Relaxed structures from a DFT study of C on Sb's site at the intrinsic stacking fault on (111) in InSb (F-43m)

They can include metastable forms, forms that only their symmetry keeps from distorting, and reference structures, such as a clean host or a free molecule. Many lattices were held, and may come from another functional. Learned potentials proposed many of the starting structures, and made any amorphous part.

A periodic cell with the fault and a point defect at one site (1 C, 60 In and 59 Sb atoms, charge -1), relaxed in r2SCAN:
120
Lattice="13.928 -8.0413 0 0 16.0826 0 0 0 18.9736" pbc="T T T"
In 11.631 -4.034 0.02
In 4.647 -0.002 0.018
In 2.321 4.027 0.018
In 6.939 4.007 0.019
In 13.922 8.039 0.019
In 2.321 12.09 0.019
Sb 6.967 -4.02 2.816
Sb 9.286 -0.004 2.816
Sb 11.602 4.021 2.817
Sb 0.002 8.045 2.817
Sb 4.64 8.044 2.816
Sb 9.283 8.038 2.817
Sb 11.644 -4.043 2.875
Sb -0.001 0 2.864
Sb 4.642 0 2.864
Sb 2.321 4.021 2.864
Sb 6.925 3.999 2.874
Sb 2.321 12.106 2.875
In 6.971 -1.344 3.789
In 11.612 -1.341 3.778
In 9.281 2.676 3.778
In 13.926 2.687 3.778
In 2.321 6.71 3.789
In 6.958 6.7 3.778
In 11.599 6.697 3.789
In 4.644 10.728 3.778
In 9.289 10.718 3.778
In 2.321 -1.292 3.884
In 0.041 2.657 3.884
In 4.601 2.657 3.884
Sb 6.963 -1.34 6.628
Sb 11.62 -1.341 6.626
Sb 9.277 2.669 6.626
Sb 13.922 2.694 6.626
Sb 2.321 6.701 6.628
Sb 6.949 6.7 6.626
Sb 11.606 6.701 6.628
Sb 4.648 10.735 6.626
Sb 9.293 10.711 6.626
Sb 2.321 -1.232 6.747
Sb 0.093 2.627 6.747
Sb 4.549 2.627 6.746
In 11.627 -6.697 7.593
In 4.629 -2.665 7.593
In 9.29 -2.683 7.561
In 6.944 1.345 7.592
In 11.607 1.341 7.588
In 0.006 5.342 7.593
In 4.636 5.342 7.592
In 9.279 5.358 7.561
In 2.321 9.388 7.561
In 6.964 9.382 7.588
In 0.013 13.418 7.593
In 2.321 1.341 8.154
Sb 11.755 -6.689 10.443
Sb 9.304 -2.691 10.417
Sb 4.557 -2.558 10.443
C 2.32 1.341 10.443
Sb 11.606 1.341 10.448
Sb 6.813 1.352 10.443
Sb 0.063 5.226 10.443
Sb 4.577 5.225 10.443
Sb 9.265 5.349 10.417
Sb 2.321 9.404 10.417
Sb 6.963 9.381 10.448
Sb 0.084 13.526 10.443
In 2.321 -0.812 11.198
In 0.455 2.417 11.199
In 4.183 2.416 11.197
In 6.965 -1.342 11.339
In 2.319 6.704 11.338
In 11.602 6.699 11.338
In 9.364 -5.388 11.359
In 11.668 -1.397 11.359
In 9.203 2.654 11.359
In 6.899 6.644 11.359
In 0.016 10.805 11.358
In 4.624 10.804 11.359
Sb 2.321 -1.257 14.106
Sb 0.071 2.64 14.107
Sb 4.571 2.64 14.105
Sb 9.307 -5.372 14.221
Sb 11.627 -1.353 14.221
Sb 6.979 -1.349 14.209
Sb 9.263 2.669 14.221
Sb 2.321 6.72 14.208
Sb 6.942 6.688 14.221
Sb 11.591 6.693 14.209
Sb 0.001 10.748 14.22
Sb 4.641 10.747 14.221
In 11.665 -6.696 15.121
In 4.61 -2.631 15.121
In 6.906 1.345 15.121
In 0.025 5.31 15.121
In 4.617 5.309 15.121
In 0.033 13.451 15.121
In 9.3 -2.688 15.173
In 2.321 1.341 15.247
In 11.607 1.341 15.15
In 9.27 5.353 15.173
In 2.322 9.399 15.173
In 6.964 9.382 15.15
Sb 11.625 -6.698 17.988
Sb 4.63 -2.665 17.987
Sb 9.303 -2.691 18.025
Sb 6.944 1.343 17.987
Sb 11.606 1.341 18
Sb 0.007 5.343 17.988
Sb 4.634 5.343 17.987
Sb 9.266 5.35 18.025
Sb 2.32 9.403 18.025
Sb 6.963 9.382 18
Sb 0.011 13.418 17.987
Sb 2.32 1.34 18.076
In 6.955 -4.013 18.941
In 9.274 0.005 18.941
In 11.615 4.028 18.941
In 0.001 8.03 18.941
In 4.64 8.03 18.941
In 9.295 8.046 18.941

A periodic cell with the fault and a point defect at one site (1 C, 60 In and 59 Sb atoms, charge -1), relaxed in r2SCAN:
120
Lattice="13.928 -8.0413 0 0 16.0826 0 0 0 18.9736" pbc="T T T"
Sb 6.96 -4.014 2.836
Sb 11.612 -4.022 2.837
Sb 0.022 0.014 2.773
Sb 4.641 0.002 2.823
Sb 9.261 0.014 2.773
Sb 2.321 4.02 2.823
Sb 6.961 4.02 2.823
Sb 11.599 4.02 2.836
Sb 0.003 8.036 2.836
Sb 4.641 8.015 2.773
Sb 9.279 8.037 2.836
Sb 2.322 12.069 2.837
In 9.284 -5.36 3.778
In 2.319 -1.324 3.791
In 6.964 -1.324 3.791
In 11.583 -1.327 3.755
In 0.013 2.672 3.791
In 4.642 2.681 3.771
In 9.271 2.672 3.791
In 2.335 6.694 3.791
In 6.948 6.694 3.791
In 11.628 6.714 3.755
In -0.001 10.722 3.778
In 4.642 10.696 3.755
Sb 9.284 -5.361 6.626
Sb 2.324 -1.311 6.647
Sb 6.959 -1.312 6.647
Sb 11.592 -1.332 6.608
Sb 0.026 2.67 6.647
Sb 4.642 2.681 6.62
Sb 9.258 2.67 6.647
Sb 2.343 6.684 6.647
Sb 6.94 6.684 6.647
Sb 11.618 6.709 6.608
Sb -0.001 10.722 6.626
Sb 4.641 10.707 6.608
In 11.614 -6.695 7.583
In 9.276 -2.676 7.583
In 13.918 -2.675 7.567
In 11.598 1.346 7.583
In 9.293 5.366 7.567
In 2.32 9.372 7.583
In 6.964 9.372 7.583
In 0.008 13.407 7.583
In 4.642 13.392 7.567
In 2.36 1.363 7.672
In 6.925 1.363 7.672
In 4.642 5.316 7.672
Sb 11.616 -6.695 10.439
Sb 4.642 -2.68 10.423
Sb 9.273 -2.675 10.439
Sb 11.595 1.347 10.439
Sb 0 5.36 10.423
Sb 9.284 5.36 10.423
Sb 2.32 9.369 10.439
Sb 6.963 9.369 10.439
Sb 0.01 13.408 10.439
Sb 2.41 1.391 10.546
Sb 6.874 1.391 10.545
Sb 4.642 5.258 10.546
In 9.284 -5.361 11.389
In 2.329 -1.324 11.4
In 6.953 -1.323 11.4
In 11.606 -1.341 11.38
In 0.018 2.68 11.4
In 9.264 2.68 11.4
In 13.926 2.68 11.389
In 2.33 6.684 11.4
In 6.952 6.684 11.4
In 11.604 6.7 11.38
In 4.641 10.723 11.38
In 4.641 2.679 11.936
Sb 9.285 -5.361 14.248
Sb 11.59 -1.33 14.237
Sb 2.384 -1.207 14.25
Sb 6.901 -1.207 14.25
C 4.642 2.681 14.228
Sb 9.137 2.669 14.25
Sb 11.624 6.711 14.237
Sb -0.001 10.722 14.248
Sb 4.642 10.703 14.237
Sb 0.147 2.669 14.25
Sb 2.406 6.58 14.25
Sb 6.881 6.58 14.25
In 2.779 1.605 14.985
In 6.504 1.605 14.983
In 4.644 4.832 14.984
In 4.643 -2.678 15.148
In 0.003 5.36 15.148
In 9.284 5.361 15.148
In 11.683 -6.67 15.162
In 9.221 -2.629 15.162
In 11.53 1.372 15.162
In 2.333 9.301 15.162
In 6.952 9.301 15.162
In 0.065 13.453 15.162
Sb 2.38 1.375 17.875
Sb 6.902 1.376 17.874
Sb 4.641 5.291 17.875
Sb 11.613 -6.694 18.013
Sb 4.642 -2.663 18.006
Sb 9.274 -2.677 18.013
Sb 11.597 1.347 18.012
Sb 0.014 5.352 18.006
Sb 9.269 5.352 18.007
Sb 2.318 9.372 18.013
Sb 6.965 9.371 18.012
Sb 0.009 13.405 18.013
In 0.059 0.035 18.878
In 4.642 0.035 18.949
In 9.223 0.036 18.878
In 2.35 4.004 18.949
In 6.934 4.004 18.949
In 4.642 7.971 18.878
In 11.614 -4.008 18.96
In 13.921 -0.013 18.96
In 11.597 4.033 18.96
In 9.29 8.028 18.96
In 2.335 12.064 18.96
In 6.949 12.064 18.96

A periodic cell with the fault and a point defect at one site (1 C, 60 In and 59 Sb atoms, charge -1), relaxed in r2SCAN:
120
Lattice="13.928 -8.0413 0 0 16.0826 0 0 0 18.9736" pbc="T T T"
In 9.289 -0.002 0.015
In 4.642 8.047 0.015
In 13.923 8.04 0.015
In 4.642 0.046 0.093
In 2.36 3.999 0.092
In 6.925 3.998 0.093
Sb 6.964 -4.017 2.838
Sb 11.61 -4.022 2.838
Sb 11.603 4.019 2.838
Sb 0.003 8.039 2.838
Sb 9.281 8.039 2.838
Sb 2.321 12.066 2.838
Sb 0.018 0.011 2.851
Sb 9.266 0.011 2.851
Sb 4.642 8.02 2.851
Sb 4.642 0.111 2.952
Sb 2.418 3.965 2.952
Sb 6.867 3.965 2.952
In 9.286 -5.361 3.793
In 2.352 -1.336 3.8
In 6.932 -1.336 3.8
In 11.593 -1.332 3.769
In 0.02 2.706 3.8
In 9.266 2.706 3.8
In 2.309 6.672 3.8
In 6.976 6.672 3.8
In 11.62 6.709 3.769
In 0 10.722 3.793
In 4.643 10.707 3.769
In 4.643 2.68 4.349
Sb 9.285 -5.361 6.643
Sb 11.595 -1.334 6.613
Sb 2.375 -1.202 6.637
Sb 6.91 -1.203 6.637
Sb 0.146 2.658 6.637
C 4.642 2.681 6.63
Sb 9.138 2.659 6.637
Sb 2.413 6.586 6.638
Sb 6.871 6.585 6.637
Sb 11.617 6.707 6.613
Sb -0.001 10.722 6.643
Sb 4.642 10.709 6.613
In 2.778 1.604 7.39
In 6.508 1.604 7.389
In 4.643 4.834 7.39
In 4.643 -2.67 7.522
In 0.009 5.356 7.522
In 9.276 5.356 7.522
In 11.682 -6.68 7.557
In 9.23 -2.625 7.556
In 11.531 1.361 7.556
In 2.341 9.307 7.557
In 6.944 9.306 7.556
In 0.055 13.458 7.557
Sb 2.392 1.381 10.298
Sb 6.892 1.382 10.298
Sb 4.642 5.279 10.298
Sb 11.625 -6.696 10.419
Sb 9.271 -2.666 10.419
Sb 13.921 -2.677 10.391
Sb 11.586 1.345 10.419
Sb 9.291 5.365 10.391
Sb 2.326 9.362 10.419
Sb 6.958 9.362 10.419
Sb 0.013 13.417 10.419
Sb 4.642 13.395 10.391
In 2.343 -1.288 11.318
In 6.94 -1.288 11.317
In 0.056 2.674 11.318
In 9.227 2.674 11.317
In 2.355 6.655 11.317
In 6.929 6.655 11.317
In 9.284 -5.361 11.353
In 11.608 -1.342 11.374
In 4.641 2.68 11.444
In 13.926 2.68 11.353
In 11.603 6.7 11.374
In 4.641 10.725 11.373
Sb 9.285 -5.36 14.216
Sb 11.627 -1.351 14.237
Sb 2.323 -1.32 14.196
Sb 6.962 -1.32 14.195
Sb 0.018 2.673 14.196
Sb 9.267 2.672 14.196
Sb 2.337 6.691 14.196
Sb 6.948 6.691 14.196
Sb 11.586 6.69 14.237
Sb 0 10.722 14.216
Sb 4.642 10.745 14.237
Sb 4.643 2.681 14.285
In 11.616 -6.699 15.16
In 9.279 -2.672 15.16
In 4.643 -2.644 15.191
In 2.318 1.339 15.205
In 6.968 1.339 15.205
In 11.597 1.343 15.16
In 0.031 5.344 15.191
In 9.254 5.344 15.191
In 4.643 5.366 15.205
In 2.325 9.374 15.16
In 6.961 9.373 15.16
In 0.006 13.41 15.16
Sb 9.287 -2.677 18.011
Sb 11.604 1.337 18.011
Sb 13.925 5.364 18.011
Sb 2.325 9.383 18.011
Sb 6.959 9.382 18.011
Sb 11.607 9.378 18.011
Sb 4.642 -2.637 18.053
Sb 2.32 1.34 18.052
Sb 6.964 1.34 18.052
Sb 0.037 5.34 18.054
Sb 9.247 5.339 18.054
Sb 4.642 5.362 18.052
In 6.963 -4.015 18.967
In 11.611 -4.022 18.966
In 11.602 4.019 18.967
In 0.004 8.039 18.967
In 9.281 8.039 18.966
In 2.322 12.068 18.966

A periodic cell with the fault and a point defect at one site (1 C, 60 In and 59 Sb atoms, charge -1), relaxed in r2SCAN:
120
Lattice="13.928 -8.0413 0 0 16.0826 0 0 0 18.9736" pbc="T T T"
Sb 0.058 0.034 2.686
Sb 4.582 0.034 2.686
Sb 2.321 3.952 2.686
Sb 6.953 -4.016 2.826
Sb 11.621 -4.03 2.813
Sb 9.275 0.005 2.826
Sb 6.948 4.012 2.813
Sb 11.616 4.026 2.826
Sb -0.001 8.03 2.826
Sb 4.642 8.03 2.826
Sb 9.294 8.047 2.826
Sb 2.321 12.08 2.813
In 6.902 -1.305 3.7
In 2.321 6.63 3.7
In 11.667 6.736 3.7
In 9.294 -5.349 3.767
In 11.6 -1.354 3.767
In 2.321 -1.306 3.757
In 0.029 2.663 3.757
In 4.613 2.663 3.757
In 9.276 2.692 3.767
In 6.97 6.687 3.767
In 0.015 10.723 3.767
In 4.627 10.723 3.767
Sb 9.289 -5.36 6.62
Sb 2.321 -1.338 6.608
Sb 6.934 -1.324 6.576
Sb 11.607 -1.345 6.62
Sb 0.002 2.679 6.608
Sb 4.639 2.679 6.608
Sb 9.279 2.681 6.619
Sb 2.32 6.667 6.576
Sb 6.961 6.696 6.62
Sb 11.635 6.718 6.576
Sb 0.002 10.725 6.62
Sb 4.638 10.725 6.62
In 9.261 -2.667 7.548
In 9.308 5.375 7.548
In 2.321 9.354 7.548
In 11.618 -6.698 7.587
In 4.633 -2.672 7.587
In 2.321 1.34 7.566
In 6.951 1.343 7.587
In 11.606 1.34 7.566
In 0.003 5.348 7.587
In 4.639 5.349 7.587
In 6.963 9.381 7.566
In 0.008 13.411 7.587
Sb 9.272 -2.674 10.413
Sb 2.32 1.34 10.424
Sb 11.605 1.34 10.426
Sb 9.295 5.367 10.413
Sb 2.32 9.368 10.413
Sb 6.963 9.381 10.426
Sb 11.628 -6.692 10.454
Sb 4.621 -2.666 10.454
Sb 6.939 1.35 10.454
Sb 0.001 5.335 10.454
Sb 4.638 5.335 10.454
Sb 0.019 13.417 10.454
In 9.287 -5.357 11.381
In 6.958 -1.339 11.401
In 11.603 -1.345 11.381
In 9.28 2.683 11.381
In 2.319 6.695 11.401
In 6.963 6.696 11.381
In 11.608 6.703 11.401
In 0.004 10.722 11.381
In 4.636 10.722 11.381
In 2.319 -1.299 11.47
In 0.034 2.659 11.47
In 4.605 2.659 11.471
Sb 9.288 -5.356 14.239
Sb 11.604 -1.345 14.239
Sb 9.282 2.685 14.239
Sb 6.965 6.697 14.239
Sb 0.005 10.723 14.239
Sb 4.637 10.723 14.239
Sb 6.94 -1.327 14.253
Sb 2.321 -1.232 14.345
Sb 0.092 2.627 14.344
Sb 4.549 2.627 14.345
Sb 2.32 6.675 14.253
Sb 11.628 6.714 14.253
In 11.624 -6.673 15.201
In 9.266 -2.669 15.18
In 13.912 -2.709 15.201
In 11.607 1.341 15.187
In 6.946 1.369 15.202
In 4.658 5.332 15.201
In 9.303 5.372 15.18
In 2.321 9.36 15.18
In 6.964 9.382 15.188
In 0.033 13.404 15.201
In 4.609 13.404 15.201
In 2.32 1.341 15.73
Sb 11.75 -6.719 18.038
Sb 9.271 -2.673 18.026
Sb 4.585 -2.545 18.039
C 2.319 1.34 18.013
Sb 6.817 1.322 18.039
Sb 11.605 1.341 18.037
Sb 0.087 5.245 18.039
Sb 4.553 5.244 18.039
Sb 9.297 5.368 18.026
Sb 2.32 9.367 18.026
Sb 6.963 9.381 18.037
Sb 0.056 13.537 18.039
In 0.455 0.264 18.773
In 4.185 0.264 18.773
In 2.321 3.493 18.773
In 11.614 -4.025 18.93
In 6.955 4.016 18.931
In 2.321 12.072 18.931
In 6.903 -3.97 18.952
In 9.21 0.027 18.952
In 11.667 4.072 18.952
In 0.013 7.964 18.952
In 4.628 7.963 18.952
In 9.359 8.068 18.952

A periodic cell with the fault and a point defect at one site (1 C, 60 In and 59 Sb atoms, charge -1), relaxed in r2SCAN:
120
Lattice="13.928 -8.0413 0 0 16.0826 0 0 0 18.9736" pbc="T T T"
In 11.593 -4.049 0.015
In 4.624 0.026 0.015
In 9.285 0.001 0.007
In 2.334 3.992 0.015
In 11.638 4.024 0.015
In 4.643 8.042 0.007
In 9.303 8.067 0.015
In 2.289 12.065 0.015
In 0 0.001 0.556
Sb 11.696 -4.135 2.849
Sb 6.951 -4.013 2.834
C -0.001 0.001 2.836
Sb 4.496 -0.02 2.849
Sb 2.23 3.905 2.85
Sb 6.975 4.028 2.834
Sb 11.661 4.157 2.849
Sb -0.001 8.028 2.834
Sb 9.429 8.021 2.849
Sb 2.266 12.199 2.849
Sb 9.284 0.001 2.851
Sb 4.642 8.042 2.851
In 1.865 -1.076 3.59
In -0.001 2.155 3.59
In 12.061 6.965 3.589
In 9.295 -5.366 3.736
In 4.633 2.675 3.736
In 0 10.734 3.736
In 11.62 -1.416 3.763
In 6.89 -1.313 3.763
In 9.345 2.732 3.763
In 2.307 6.625 3.763
In 7.037 6.728 3.764
In 4.583 10.773 3.763
Sb 2.26 -1.305 6.48
Sb -0.001 2.611 6.48
Sb 11.665 6.736 6.48
Sb 9.303 -5.371 6.596
Sb 11.602 -1.352 6.614
Sb 6.954 -1.331 6.613
Sb 4.624 2.67 6.596
Sb 9.296 2.684 6.614
Sb 2.323 6.69 6.613
Sb 6.972 6.71 6.614
Sb -0.001 10.743 6.596
Sb 4.63 10.725 6.614
In 4.582 -2.645 7.487
In 0 5.292 7.487
In 9.345 5.396 7.488
In 11.635 -6.718 7.557
In 9.275 -2.699 7.56
In 2.291 1.324 7.557
In 11.627 1.342 7.56
In 6.952 1.358 7.56
In 4.651 5.343 7.56
In 2.3 9.383 7.56
In 6.975 9.4 7.56
In -0.001 13.437 7.556
Sb 11.609 -6.703 10.42
Sb 4.614 -2.664 10.371
Sb 9.277 -2.689 10.424
Sb 2.317 1.339 10.419
Sb 11.617 1.338 10.424
Sb 6.959 1.351 10.424
Sb -0.001 5.329 10.371
Sb 4.649 5.352 10.424
Sb 9.312 5.377 10.372
Sb 2.309 9.38 10.424
Sb 6.967 9.392 10.425
Sb -0.001 13.406 10.419
In 9.296 -5.369 11.407
In 13.926 -5.372 11.391
In 11.615 -1.355 11.357
In 2.31 -1.335 11.391
In 6.945 -1.342 11.356
In 4.628 2.673 11.407
In 9.291 2.696 11.357
In 13.926 2.695 11.407
In 2.309 6.686 11.356
In 6.98 6.699 11.357
In 11.614 6.706 11.391
In 4.633 10.738 11.356
Sb 6.96 -1.346 14.22
Sb 11.614 -1.34 14.22
Sb 9.281 2.687 14.22
Sb 2.314 6.702 14.22
Sb 6.967 6.695 14.221
Sb 4.646 10.729 14.22
Sb 9.321 -5.381 14.276
Sb 2.318 -1.338 14.252
Sb -0.001 2.678 14.252
Sb 4.606 2.66 14.276
Sb 11.609 6.703 14.252
Sb 0 10.764 14.276
In 4.643 -2.68 15.2
In 9.289 -2.68 15.18
In 6.961 1.338 15.18
In 11.605 1.345 15.18
In 0 5.362 15.2
In 4.638 5.361 15.18
In 9.285 5.361 15.2
In 2.323 9.386 15.18
In 6.966 9.379 15.18
In 11.648 -6.724 15.275
In 2.28 1.317 15.275
In 0 13.451 15.275
Sb 4.622 -2.669 18.039
Sb 9.287 -2.681 18.027
Sb 6.962 1.339 18.027
Sb 11.607 1.343 18.027
Sb -0.001 5.338 18.04
Sb 4.64 5.36 18.027
Sb 9.304 5.373 18.039
Sb 2.321 9.384 18.027
Sb 6.966 9.381 18.027
Sb 11.702 -6.756 18.138
Sb 2.226 1.286 18.138
Sb 0 13.513 18.138
In 6.949 -4.012 18.963
In 6.978 4.03 18.962
In 0 8.025 18.963
